Relaxed surfaces of K2AlF5 (P4/mmm)

Miller indices refer to the conventional cell with roughly a = 5.9 Å, c = 3.7 Å. A slab's termination, or an adsorbate's site, needn't be the most stable one. Unless it was free, the lattice is the bulk crystal's, which may come from another functional.

A (100) slab (6 Al, 30 F and 12 K atoms), relaxed in r2SCAN:
48
Lattice="6.9585 0 0 3.0448 6.257 0 0 0 33.2584" pbc="T T F"
K 4.023 4.693 8.059
F 1.148 0.572 9.468
F 3.853 2.557 9.468
F 6.018 3.911 9.468
F 8.987 5.475 9.468
F 5.98 1.564 10.591
Al 6.95 0.014 10.717
Al 5.01 3.115 10.717
K 3.502 0.014 10.757
K 8.459 3.115 10.757
F 4.023 4.693 10.862
F 1.029 0.734 11.985
F 3.973 2.395 11.985
F 6.112 3.733 11.985
F 8.893 5.653 11.985
K 5.98 1.564 13.688
K 4.023 4.693 13.669
F 1.079 0.658 15.365
F 3.923 2.471 15.365
F 6.065 3.811 15.365
F 8.939 5.575 15.365
Al 0 0 16.629
K 3.479 0 16.629
F 5.98 1.564 16.607
K 1.522 3.128 16.629
Al 5.002 3.128 16.629
F 4.023 4.693 16.652
F 1.064 0.682 17.893
F 3.938 2.446 17.893
F 6.081 3.786 17.893
F 8.924 5.599 17.893
K 5.98 1.564 19.589
K 4.023 4.693 19.57
F 1.11 0.604 21.273
F 3.892 2.524 21.273
F 6.03 3.862 21.273
F 8.974 5.523 21.273
F 5.98 1.564 22.396
K 1.545 3.142 22.502
Al 4.993 3.142 22.541
Al 3.053 6.243 22.541
K 6.502 6.243 22.502
F 4.023 4.693 22.667
F 1.017 0.782 23.79
F 3.985 2.346 23.79
F 6.15 3.7 23.79
F 8.855 5.685 23.79
K 5.98 1.564 25.199

A (100) slab (3 Al, 15 F and 6 K atoms), relaxed in r2SCAN with the first 11 atoms held:
24
Lattice="3.6901 0 0 0 5.8995 0 0 0 31.5722" pbc="T T F"
F 0 1.264 11.993
F 0 4.636 11.993
K 1.845 0 13.679
F 0 1.264 15.366
F 0 4.636 15.366
Al 0 0 16.629
F 1.845 0 16.629
K 1.845 2.95 16.629
F 0 1.264 17.893
F 0 4.636 17.893
K 1.845 0 19.579
K 1.845 0 7.958
F 0 1.251 9.455
F 0 4.648 9.455
F 1.845 0 10.713
Al 0 0 10.758
K 1.845 2.95 10.975
F 0 1.251 21.091
F 0 4.649 21.091
F 1.845 0 22.317
Al 0 0 22.403
K 1.845 2.95 22.846
F 0 1.286 23.592
F 0 4.614 23.592

A (111) slab (8 Al, 40 F and 16 K atoms), relaxed in r2SCAN:
64
Lattice="6.9585 0 0 3.0448 13.3553 0 0 0 26.6156" pbc="T T F"
F 6.058 0.6 7.932
F 3.799 2.177 8.043
F 9.007 9.07 8.008
F 4.36 7.124 8.713
K 3.858 4.536 9.024
K 6.643 8.327 8.982
Al 4.983 1.376 9.092
K 1.429 1.46 9.077
Al 3.045 8.2 9.092
K 9.023 11.631 9.104
F 5.961 2.884 9.228
F 1.976 6.797 9.222
F 4.223 9.497 9.33
F 6.93 13.317 9.297
F 6.01 0.669 10.452
F 3.923 2.187 10.58
F 7.251 10.289 10.631
F 2.405 8.656 10.729
F 1.84 3.712 10.761
Al 2.943 2.898 11.916
K 6.414 2.857 11.878
F 3.96 4.388 11.928
K 1.869 6.15 11.892
F 7.094 8.17 11.913
F 9.295 10.975 11.901
K 7.121 12.994 11.937
F 1.869 1.484 11.965
Al 8.213 9.574 11.952
K 4.713 9.754 11.982
F 4.023 2.147 13.134
F 2.245 8.8 13.214
F 7.167 10.37 13.245
F 1.967 3.637 13.371
F 6.89 5.206 13.402
F 5.112 11.86 13.482
K 4.421 4.252 14.634
K 2.014 1.013 14.678
F 6.798 3.031 14.715
Al 7.879 4.433 14.664
F 2.041 5.836 14.702
K 7.265 7.856 14.724
F 5.175 9.618 14.688
K 2.721 11.15 14.738
Al 6.192 11.108 14.7
F 7.265 12.523 14.651
F 6.729 5.35 15.887
F 7.295 10.294 15.855
F 1.883 3.717 15.985
F 5.211 11.819 16.035
F 3.125 13.337 16.164
F 2.204 0.689 17.319
F 4.911 4.509 17.286
F 7.159 7.209 17.393
F 3.173 11.122 17.388
K 7.07 2.375 17.511
Al 6.089 5.806 17.523
K 7.705 12.546 17.539
Al 4.151 12.631 17.523
K 2.491 5.68 17.634
K 5.277 9.47 17.591
F 4.774 6.882 17.902
F 7.085 4.937 18.608
F 5.335 11.829 18.572
F 0.031 0.051 18.684

A (211) slab (5 Al, 25 F and 10 K atoms), relaxed in r2SCAN with the first 14 atoms held:
40
Lattice="6.9585 0 0 3.0448 8.5996 0 0 0 26.9028" pbc="T T F"
F 5.018 7.751 11.765
F 6.975 3.161 12.072
F 2.066 1.644 12.378
K 7.068 5.943 12.378
F 4.116 0.126 12.684
F 2.159 4.136 12.992
Al 1.088 2.782 13.451
K 4.567 2.782 13.451
F 6.975 1.427 13.911
F 5.018 5.437 14.219
F 7.068 3.92 14.525
K 5.111 8.22 14.525
F 2.159 2.402 14.83
F 7.161 6.412 15.138
F 7.128 6.973 7.674
F 2.522 5.719 8.452
K 4.731 7.273 8.582
Al 8.18 6.784 8.976
F 9.312 8.065 9.159
F 1.964 0.896 9.931
F 7.564 5.51 9.976
K 2.201 3.496 10.086
F 7.074 7.893 10.182
F 4.127 1.857 10.88
Al 3.072 0.472 11.264
K 6.526 0.677 11.353
K 2.61 5.171 15.533
Al 6.075 5.075 15.61
F 5.019 3.692 16.091
F 3.078 7.74 16.214
K 7.185 1.861 16.59
F 5.091 6.202 16.652
F 7.132 4.672 17.014
F 2.167 0.127 17.167
K 7.578 7.401 17.732
Al 4.029 7.505 17.75
F 2.98 6.064 18.098
F 6.887 0.063 18.566
K 4.931 4.512 18.69
F 5.147 7.017 19.047

A (110) slab (6 Al, 30 F and 12 K atoms), relaxed in r2SCAN:
48
Lattice="7.3802 0 0 0 8.3431 0 0 0 28.0747" pbc="T T F"
K 1.845 2.366 7.955
K 5.535 5.977 7.955
F 0 4.172 8.067
F 3.69 4.172 8.067
F 0.185 2.393 9.884
F 3.505 2.393 9.884
F 5.535 3.997 9.87
Al 0 4.172 9.869
Al 3.69 4.172 9.869
F 1.845 4.346 9.87
F 3.875 5.95 9.884
F 7.195 5.95 9.884
F 0 4.172 11.657
F 3.69 4.172 11.657
K 5.535 2.03 11.874
K 1.845 6.313 11.874
K 1.845 2.157 12.041
K 5.535 6.186 12.041
F 0 0 12.249
F 3.69 0 12.249
Al 0 0 14.037
Al 3.69 0 14.037
F 1.845 0.074 14.037
F 3.751 1.785 14.037
F 7.319 1.785 14.037
F 0.061 6.558 14.037
F 3.629 6.558 14.037
F 5.535 8.269 14.037
F 0 0 15.826
F 3.69 0 15.826
K 1.845 2.157 16.033
K 5.535 6.186 16.033
K 5.535 2.03 16.201
K 1.845 6.313 16.201
F 0 4.172 16.418
F 3.69 4.172 16.418
F 0.185 2.393 18.191
F 3.505 2.393 18.191
F 5.535 3.997 18.205
Al 0 4.172 18.206
Al 3.69 4.172 18.206
F 1.845 4.346 18.205
F 3.875 5.95 18.191
F 7.195 5.95 18.191
F 0 4.172 20.008
F 3.69 4.172 20.008
K 1.845 2.366 20.12
K 5.535 5.977 20.12
